Relaxed structures: amorphous Sb43Ga17Ge10Se30

A learned potential made each cell by melting and quenching, and DFT then relaxed it at 0 K.

A cell of the glass, with its volume free (17 Ga, 10 Ge, 43 Sb and 30 Se atoms), relaxed in r2SCAN+rVV10:
100
Lattice="14.1893 0 0 0 14.1893 0 0 0 14.1893" pbc="T T T"
Se 1.983 11.119 0.112
Ge 7.306 0.615 0.194
Se 9.905 10.488 0.246
Se 7.514 7.243 0.332
Sb 3.994 0.603 0.485
Se 9.823 4.168 0.569
Sb 13.489 1.54 0.756
Ga 11.449 5.996 0.78
Sb 5.518 3.036 1.056
Ga 3.192 4.402 1.145
Sb 9.872 0.5 1.225
Sb 6.431 10.592 1.224
Sb 12.377 13.115 1.319
Se 13.56 5.218 1.368
Sb 3.879 12.083 1.635
Se 3.133 6.756 1.681
Se 13.408 9.532 1.731
Ge 1.701 1 1.856
Ga 11.068 9.515 2.166
Se 10.15 7.234 2.442
Sb 7.948 12.474 2.894
Se 2.138 3.095 2.956
Ga 10.076 2.042 3.44
Sb 12.751 2.151 3.548
Se 6.089 2.31 3.458
Ge 4.763 0.297 3.571
Se 6.516 8.082 3.747
Sb 2.654 9.325 3.828
Sb 1.48 13.272 3.795
Se 8.72 4.079 4.039
Sb 0.391 7.513 4.074
Sb 9.669 10.611 4.214
Sb 12.826 13.523 4.227
Ga 10.243 5.907 4.48
Sb 5.833 12.292 4.763
Sb 3.998 5.202 4.897
Ge 4.534 7.823 5.048
Se 12.386 5.185 5.074
Se 9.376 0.77 5.36
Sb 0.735 2.904 5.53
Ga 7.927 8.983 5.452
Sb 3.01 0.751 5.621
Se 13.093 9.089 5.681
Ga 8.618 2.842 6.196
Sb 1.527 5.742 6.201
Se 9.291 7.066 6.332
Sb 2.428 10.656 6.397
Sb 10.301 12.149 6.558
Se 6.201 2.281 6.816
Ge 4.513 9.127 7.138
Sb 7.473 12.603 7.103
Ga 11.374 8.028 7.167
Ge 4.797 4.273 7.275
Ga 11.935 4.681 7.405
Se 13.343 2.634 7.681
Sb 3.695 13.04 7.702
Sb 7.01 9.87 7.798
Sb 0.535 9.121 7.993
Sb 13.333 13.151 8.036
Se 9.79 3.665 8.085
Se 6.297 5.907 8.174
Sb 10.47 10.07 8.553
Se 12.384 6.572 8.764
Ge 1.528 13.965 8.984
Sb 5.749 0.799 9.075
Ga 1.196 2.215 9.144
Ge 3.16 3.726 9.096
Sb 1.935 6.11 9.135
Ge 12.966 10.782 9.198
Ge 7.495 4.223 9.497
Sb 4.143 7.965 9.515
Sb 8.669 0.466 9.677
Se 2.518 10.049 9.95
Sb 11.942 0.534 10.031
Sb 8.895 11.966 10.835
Sb 5.012 2.921 10.899
Sb 9.159 5.793 10.949
Se 8.157 8.287 11.122
Sb 14.039 2.029 11.514
Se 12.896 4.414 11.57
Se 5.103 12.693 11.626
Sb 1.525 13.535 11.577
Sb 13.507 11.067 11.816
Ga 3.73 0.743 11.996
Sb 8.125 1.937 12.121
Ga 3.002 11.297 12.075
Sb 11.325 12.892 12.159
Se 4.656 5.882 12.327
Ga 6.164 7.729 12.497
Se 0.904 7.471 12.572
Se 11.425 7.338 12.951
Se 4.558 9.386 13.136
Sb 10.795 2.203 13.225
Sb 7.18 12.379 13.206
Se 2.132 3.734 13.257
Sb 7.679 4.83 13.251
Ga 0.218 5.18 13.287
Ga 9.29 8.46 13.362
Ga 13.249 8.961 13.53
Ga 3.162 7.41 13.579

A cell of the glass, with its volume free (17 Ga, 10 Ge, 43 Sb and 30 Se atoms), relaxed in r2SCAN+rVV10:
100
Lattice="14.1981 0 0 0 14.1981 0 0 0 14.1981" pbc="T T T"
Se 4.269 8.965 0.208
Sb 7.673 8.021 0.53
Se 0.647 11.086 0.472
Sb 7.818 2.562 0.567
Ga 2.087 13.004 0.627
Ga 3.727 3.473 0.693
Se 4.394 12.785 0.741
Se 8.258 14.064 0.8
Ge 10.477 2.547 0.965
Ge 12.153 4.317 1.24
Ga 2.224 9.52 1.314
Se 0.782 7.416 1.439
Se 4.893 1.718 1.74
Ge 14.052 2.827 1.737
Sb 8.557 10.518 1.701
Se 3.877 5.556 1.901
Sb 12.178 12.271 1.897
Sb 12.606 8.422 2.149
Sb 8.924 6.124 2.295
Se 1.815 0.008 2.759
Sb 13.362 0.512 2.967
Ga 1.842 5.852 3.083
Sb 9.704 13.363 3.079
Se 10.72 1.646 3.243
Sb 11.63 5.937 3.254
Sb 6.176 11.142 3.314
Sb 7.901 3.476 3.404
Se 2.748 10.253 3.593
Se 0.874 3.729 3.714
Sb 5.578 8.344 3.7
Sb 9.713 9.698 4.212
Sb 4.378 2.068 4.283
Sb 5.498 4.797 4.343
Se 6.772 1.03 4.439
Ga 12.827 11.382 4.444
Ga 2.342 12.534 4.435
Sb 8.128 7.4 4.751
Se 13.259 9.035 4.931
Se 2.173 6.739 5.244
Ga 1.457 9.047 5.317
Ga 13.031 0.062 5.623
Sb 7.844 11.434 5.671
Se 11.177 12.669 5.705
Se 4.323 12.763 5.754
Se 0.435 12.398 5.882
Se 7.435 4.304 6.288
Ge 4.794 8.509 6.287
Sb 11.023 3.56 6.482
Sb 13.454 5.29 6.452
Ga 7.046 1.962 6.708
Se 9.126 0.936 7.191
Ge 12.839 1.785 7.301
Se 6.836 9.561 7.303
Sb 4.427 6.033 7.396
Sb 0.947 3.127 7.479
Sb 2.735 9.929 7.51
Se 4.91 1.993 7.708
Ge 8.957 7.011 7.889
Ga 4.128 13.942 7.891
Sb 2.285 7.375 8.801
Sb 10.474 4.957 8.926
Sb 12.796 11.958 8.989
Se 6.098 12.769 8.957
Se 2.03 14.131 9.052
Sb 6.65 6.357 9.172
Sb 12.551 8.751 9.188
Ge 5.21 10.397 9.154
Sb 13.182 5.916 9.26
Ga 9.691 0.267 9.377
Sb 9.936 11.811 9.395
Sb 12.351 0.604 9.669
Sb 9.729 8.757 9.83
Se 3.36 3.993 9.894
Sb 13.968 3.125 10.149
Sb 7.554 3.813 10.147
Ga 5.203 3.025 11.069
Sb 6.19 8.432 11.078
Se 8.342 0.808 11.335
Ga 6.451 13.409 11.273
Ga 2.861 13.866 11.274
Sb 3.265 8.108 11.399
Se 3.059 11.493 11.428
Ga 3.306 5.527 11.742
Sb 13.886 8.999 11.703
Sb 10.971 3.653 11.752
Sb 13.244 11.819 11.855
Se 4.837 0.834 12.137
Sb 9.12 7.3 12.29
Sb 10.382 11.396 12.28
Sb 0.839 4.486 12.472
Ge 8.464 4.591 12.648
Se 6.884 11.444 12.551
Ga 9.807 13.886 13.032
Se 1.189 0.373 13.09
Se 5.067 4.506 13.114
Ge 12.57 5.248 13.19
Sb 11.905 1.332 13.264
Ga 4.554 11.121 13.295
Sb 11.862 7.812 13.351
Ge 1.556 2.581 14.147

A cell of the glass, with its volume free (17 Ga, 10 Ge, 43 Sb and 30 Se atoms), relaxed in r2SCAN+rVV10:
100
Lattice="14.2359 0 0 0 14.2359 0 0 0 14.2359" pbc="T T T"
Sb 4.692 6.744 0.054
Sb 2.765 10.208 0.119
Sb 2.708 13.188 0.22
Sb 1.972 2.253 0.634
Ge 7.678 1.115 0.79
Sb 4.949 4.055 1.127
Sb 7.969 9.616 1.097
Sb 10.653 8.552 1.181
Sb 12.633 4.566 1.536
Se 5.634 0.165 1.575
Sb 0.21 10.369 1.577
Sb 12.865 0.046 2.01
Sb 1.822 7.033 2.101
Ge 14.065 2.432 2.337
Se 8.692 5.66 2.31
Sb 11.339 11.071 2.421
Sb 8.593 11.998 2.518
Sb 4.258 10.624 2.553
Sb 1.075 12.923 2.582
Sb 5.851 8.221 2.728
Ge 8.955 1.914 2.802
Ge 10.367 3.991 2.977
Sb 13.368 6.814 3.139
Ga 6.573 4.615 3.251
Ga 5.559 0.773 3.877
Sb 2.107 9.292 3.916
Se 10.272 0.356 4.147
Sb 2.665 5.085 4.134
Se 7.237 2.452 4.428
Se 3.302 1.201 4.483
Se 7.154 9.656 4.67
Ge 11.287 10.001 4.852
Sb 14.184 2.538 5.016
Sb 4.229 7.271 5.12
Se 6.393 12.984 5.106
Se 10.33 4.206 5.341
Se 10.562 7.685 5.288
Sb 0.115 5.382 5.491
Ga 11.61 2.146 5.658
Sb 6.642 5.679 5.748
Se 13.504 9.754 5.654
Se 13.541 13.376 5.661
Ga 8.685 13.568 5.692
Ga 8.104 7.823 5.777
Se 9.91 11.511 6.336
Ga 3.374 1.929 6.725
Se 3.033 11.948 6.68
Ga 5.172 12.961 7.201
Se 3.504 4.268 7.292
Ga 1.01 13.25 7.299
Ge 11.826 12.695 7.394
Se 8.671 0.656 7.748
Ga 11.191 0.844 7.679
Ga 10.723 7.522 7.828
Sb 4.041 8.466 7.778
Ga 12.921 10.561 7.871
Se 5.152 0.938 8.091
Se 8.586 8.659 8.053
Se 1.461 1.25 8.201
Ga 5.675 4.969 8.18
Sb 1.276 7.782 8.448
Sb 11.053 4.943 8.483
Se 6.45 11.592 8.796
Ge 2.753 10.918 9.044
Sb 1.295 5.008 9.136
Se 12.196 8.772 9.24
Se 0.381 11.786 9.162
Se 7.049 3.276 9.265
Ga 8.181 13.26 9.463
Ga 3.323 0.835 9.738
Se 12.189 1.493 9.771
Sb 5.265 6.979 9.888
Se 10.135 12.187 10.279
Sb 13.048 5.685 10.443
Sb 8.12 7.645 10.486
Sb 9.06 4.612 10.578
Se 3.148 12.857 10.708
Ga 5.465 12.412 10.943
Sb 9.999 1.773 11.068
Sb 1.748 8.451 11.316
Ge 9.216 10.193 11.332
Se 6.949 0.038 11.363
Se 3.73 2.415 11.462
Ga 6.114 2.468 11.451
Sb 2.887 5.742 11.662
Sb 13.678 3.331 11.93
Sb 0.994 0.538 12.726
Sb 13.611 7.492 12.706
Se 5.592 10.79 12.661
Sb 11.473 9.563 12.824
Se 10.518 5.518 13.02
Sb 13.633 11.418 13.044
Ge 7.899 11.154 13.192
Se 7.147 7.132 13.332
Sb 11.255 2.917 13.429
Sb 12.561 14.089 13.442
Ge 6.988 3.178 13.752
Sb 1.003 4.821 13.816
Ga 8.374 5.181 14.1
Sb 9.198 13.288 14.224

A cell of the glass, with its volume free (17 Ga, 10 Ge, 43 Sb and 30 Se atoms), relaxed in r2SCAN+rVV10:
100
Lattice="14.253 0 0 0 14.253 0 0 0 14.253" pbc="T T T"
Ga 11.673 10.471 0.127
Sb 13.838 7.398 0.436
Sb 9.587 8.754 0.359
Se 8.974 1.651 0.748
Ga 11.247 2.823 0.675
Ga 5.767 8.963 0.778
Ge 11.291 6.753 1.004
Se 6.593 6.719 1.093
Se 4.329 13.676 1.051
Sb 0.472 4.23 1.387
Se 3.365 8.965 1.436
Sb 3.159 5.491 1.474
Sb 4.691 3.04 1.716
Sb 13.765 10.054 1.712
Se 10.866 12.592 1.663
Se 6.475 10.722 2.271
Sb 1.784 1.797 2.377
Sb 0.8 13.261 2.389
Ge 12.537 13.892 2.906
Sb 9.419 9.722 3.036
Ga 9.464 1.432 3.107
Se 11.849 2.037 3.05
Sb 10.8 5.413 3.262
Ge 6.902 6.558 3.445
Ga 4.589 9.735 3.39
Ge 6.235 4.181 3.709
Sb 12.11 8.911 3.839
Sb 13.679 5.36 3.857
Sb 1.054 7.743 3.986
Ge 9.163 7.34 4.153
Se 3.446 11.674 4.313
Sb 3.033 5.695 4.39
Se 8.28 3.067 4.509
Se 8.855 13.73 4.488
Se 5.047 0.545 4.896
Sb 5.067 7.7 4.98
Sb 1.614 1.719 5.194
Se 12.592 13.277 5.241
Sb 1.072 11.057 5.316
Ga 7.285 1.072 5.505
Se 5.416 4.143 5.981
Ga 4.989 12.608 5.974
Sb 13.886 3.594 6.112
Sb 11.146 10.224 6.197
Ga 10.6 14.145 6.261
Ga 3.873 2.328 6.518
Se 6.988 11.445 6.481
Se 10.692 2.205 6.712
Sb 9.302 7.967 6.735
Sb 1.012 8.557 6.766
Sb 11.631 6.375 7.135
Sb 1.27 13.247 7.155
Sb 1.537 5.03 7.601
Sb 3.602 7.826 7.849
Se 7.1 1.019 7.923
Se 3.743 12.79 8.068
Se 8.501 4.629 8.323
Se 10.165 12.807 8.32
Ga 7.707 12.9 8.258
Sb 12.469 8.832 8.387
Ga 9.098 2.291 8.455
Sb 13.465 1.664 8.704
Ge 3.929 1.954 9.069
Sb 4.41 10.381 9.079
Sb 13.954 11.664 9.056
Ge 1.548 2.866 9.284
Ga 10.702 5.42 9.407
Se 6.562 7.68 9.43
Se 4.478 4.466 9.47
Ga 6.767 5.308 9.829
Ge 2.125 7.819 10.131
Sb 14.232 6.18 10.204
Sb 10.26 9.625 10.23
Se 6.862 12.283 10.372
Sb 12.028 3.377 10.591
Sb 1.901 10.492 10.599
Ga 10.831 13.848 10.562
Se 9.796 1.861 10.733
Sb 13.513 13.93 10.802
Sb 6.25 0.33 11.474
Sb 10.242 7.061 11.501
Se 3.75 13.626 11.548
Ga 5.882 7.57 11.706
Sb 0.998 3.913 11.76
Ge 3.574 4.597 11.787
Sb 12.576 10.337 11.837
Se 3.481 7.059 12.134
Ge 12.87 7.683 12.118
Se 7.193 5.46 12.25
Se 9.612 12.8 12.388
Se 6.282 9.641 12.779
Sb 5.617 3.449 13.157
Ga 4.555 11.807 13.221
Sb 2.793 0.739 13.625
Se 12.496 1.244 13.625
Sb 2.221 10.554 13.606
Se 11.002 4.876 13.738
Sb 0.612 13.014 13.811
Sb 6.661 13.208 14.044
Ga 10.576 14.15 14.079

A cell of the glass, with its volume free (17 Ga, 10 Ge, 43 Sb and 30 Se atoms), relaxed in r2SCAN+rVV10:
100
Lattice="14.3026 0 0 0 14.3026 0 0 0 14.3026" pbc="T T T"
Sb 2.931 3.617 0
Ge 2.013 7.806 0.359
Sb 9.355 14.121 0.613
Sb 8.425 10.495 0.743
Sb 9.273 7.75 1.279
Sb 11.984 8.747 1.587
Sb 4.132 11.626 1.563
Sb 0.872 0.772 1.736
Sb 3.678 1.448 1.729
Sb 13.889 5.532 1.758
Se 11.982 12.893 1.837
Ge 2.306 9.689 1.942
Sb 2.495 5.714 2.011
Sb 10.115 3.86 2.193
Se 0.237 10.828 2.171
Ga 10.624 10.921 2.264
Sb 12.871 2.891 2.441
Sb 6.46 10.438 2.829
Ge 9.339 1.368 2.859
Sb 6.142 6.98 3.218
Se 6.963 1.537 3.338
Ga 0.995 12.888 3.252
Ge 12.735 7.131 3.593
Se 7.039 12.809 3.837
Sb 6.487 4.064 3.942
Sb 8.709 7.928 4.07
Sb 3.484 12.93 4.097
Ga 11.704 12.989 4.207
Sb 2.353 3.188 4.32
Sb 2.648 8.466 4.302
Sb 10.492 5.583 4.55
Se 10.384 0.572 4.835
Se 10.454 10.928 4.77
Ga 0.217 7.772 5.219
Sb 12.41 3.284 5.269
Se 13.923 13.354 5.286
Ge 3.007 10.761 5.573
Ga 8.272 11.746 5.593
Ge 4.425 4.204 5.661
Ge 8.32 4.539 5.854
Sb 4.962 6.914 5.883
Ge 0.492 4.221 5.983
Sb 2.415 0.982 6.201
Se 13.445 9.829 6.166
Se 6.958 9.867 6.276
Ge 0.861 11.565 6.583
Se 8.624 2.451 6.906
Se 0.918 6.312 7.002
Ga 4.835 10.526 7.197
Se 7.28 6.132 7.373
Sb 5.289 2.391 7.477
Se 8.948 13.024 7.597
Se 4.902 12.897 7.789
Sb 0.555 2.322 7.877
Se 11.185 5.285 7.882
Se 9.791 8.875 7.97
Ga 12.083 9.439 8.128
Ga 9.961 3.328 8.694
Se 0.89 12.614 8.716
Ga 6.357 4.397 8.956
Sb 4.835 8.584 8.963
Ga 9.524 11.005 8.976
Sb 3.037 3.196 9.087
Ga 6.961 13.117 9.051
Se 2.222 8.684 9.184
Se 11.529 1.645 9.414
Se 11.932 11.522 9.455
Ga 3.128 13.068 9.484
Se 13.133 7.869 9.701
Ge 11.16 6.38 10.024
Se 6.269 0.824 10.066
Sb 4.397 5.501 10.442
Se 8.378 3.975 10.473
Se 7.75 11.489 10.674
Sb 3.147 1.005 10.986
Ga 5.629 10.162 10.978
Sb 10.306 0.187 11.138
Ga 12.519 9.788 11.145
Ga 2.218 9.633 11.324
Ga 8.078 1.615 11.413
Se 3.658 11.626 11.444
Sb 0.351 0.884 11.597
Sb 12.14 4.377 11.562
Sb 0.574 5.402 11.552
Sb 7.188 7.108 11.862
Ga 9.852 7.432 11.963
Sb 5.163 3.683 12.489
Se 10.568 9.674 12.463
Se 0.19 10.159 12.525
Se 3.488 7.956 12.757
Sb 0.233 3.177 13.342
Sb 5.924 9.182 13.438
Se 11.226 1.007 13.505
Se 11.163 5.903 13.453
Sb 13.872 7.414 13.547
Sb 1.134 13.376 13.739
Sb 4.027 13.919 13.733
Sb 7.13 1.463 13.943
Sb 8.947 3.676 13.858
Sb 6.743 5.48 14.134

A cell of the glass, with its volume free (17 Ga, 10 Ge, 43 Sb and 30 Se atoms), relaxed in r2SCAN+rVV10:
100
Lattice="14.2262 0 0 0 14.2262 0 0 0 14.2262" pbc="T T T"
Ge 14.03 11.548 0.369
Sb 6.02 0.507 0.498
Ge 0.452 4.667 0.592
Sb 6.501 10.158 0.57
Se 5.407 6.856 0.85
Ge 1.788 8.697 0.929
Ge 11.974 12.893 0.926
Ge 12.435 5.572 1.241
Ga 7.558 5.773 1.159
Sb 9.262 9.229 1.23
Sb 3.383 12.814 1.44
Ga 4.309 4.752 1.459
Sb 12.567 1.386 1.585
Sb 7.427 12.597 1.823
Sb 2.291 1.279 1.985
Sb 12.892 7.978 2.395
Se 9.104 6.936 2.478
Sb 1.372 11.092 2.467
Ga 6.777 1.583 2.796
Se 6.435 4.132 2.75
Sb 2.002 4.662 2.805
Sb 4.839 9.535 2.862
Sb 9.374 0.988 3.015
Ge 12.198 3.805 2.954
Se 0.17 0.405 3.245
Se 11.699 12.028 3.178
Sb 1.305 7.419 3.584
Sb 5.138 12.37 3.686
Sb 8.918 10.57 3.787
Se 4.866 1.268 4.179
Sb 9.919 3.46 4.275
Ge 6.754 9.331 4.674
Ga 10.519 13.567 4.771
Sb 14.031 3.464 4.909
Sb 0.111 11.825 5.038
Ga 5.953 5.016 5.094
Se 10.82 9.166 5.162
Se 3.685 5.693 5.315
Sb 13.563 6.22 5.467
Sb 7.56 7.015 5.629
Sb 10.446 6.584 5.828
Ga 11.661 2.665 6.1
Sb 2.688 12.559 6.153
Se 0.065 9.502 6.332
Se 12.144 0.293 6.438
Ga 5.366 1.483 6.509
Se 6.962 3.376 6.595
Se 9.311 12.344 6.615
Sb 3.398 9.813 6.747
Sb 6.141 10.483 7.006
Se 3.154 2.156 7.058
Ga 10.724 10.445 7.281
Ga 3.386 4.515 7.404
Se 5.888 13.755 7.744
Se 11.772 4.169 7.924
Sb 0.501 6.872 8.099
Ge 13.131 10.699 8.127
Ga 10.431 13.895 8.154
Se 9.125 1.614 8.325
Sb 6.899 8.01 8.292
Se 1.146 4.361 8.378
Ga 10.425 7.013 8.486
Sb 1.086 12.61 8.649
Ga 6.576 4.348 8.863
Se 4.764 5.914 8.862
Se 9.34 9.202 8.917
Ge 2.78 10.596 9.25
Ga 7.163 0.73 9.344
Sb 2.905 0.726 9.623
Sb 13.412 1.305 9.711
Se 8.748 5.373 9.657
Ge 12.567 6.953 9.722
Se 11.252 12.782 10.135
Se 5.755 2.536 10.218
Sb 11.118 3.058 10.263
Sb 1.711 8.501 10.528
Sb 13.202 9.439 10.595
Sb 1.325 2.938 10.768
Sb 4.641 11.339 11.11
Se 7.552 13.681 11.423
Sb 12.884 4.972 11.518
Se 6.733 8.257 11.663
Ga 8.425 6.622 11.769
Sb 3.513 5.087 11.979
Ga 9.957 13.577 12.019
Sb 0.805 12.212 12.097
Sb 13.202 0.141 12.268
Sb 3.328 13.631 12.267
Se 10.291 7.873 12.547
Sb 7.654 1.862 12.715
Ga 4.819 7.317 12.683
Sb 3.231 9.477 12.852
Se 10.275 1.512 13.086
Se 1.51 6.236 13.312
Ga 11.1 5.772 13.379
Se 8.626 4.755 13.459
Se 4.279 3.318 13.756
Se 10.167 11.977 13.821
Sb 0.566 2.064 13.91
Sb 13.519 8.988 14.03
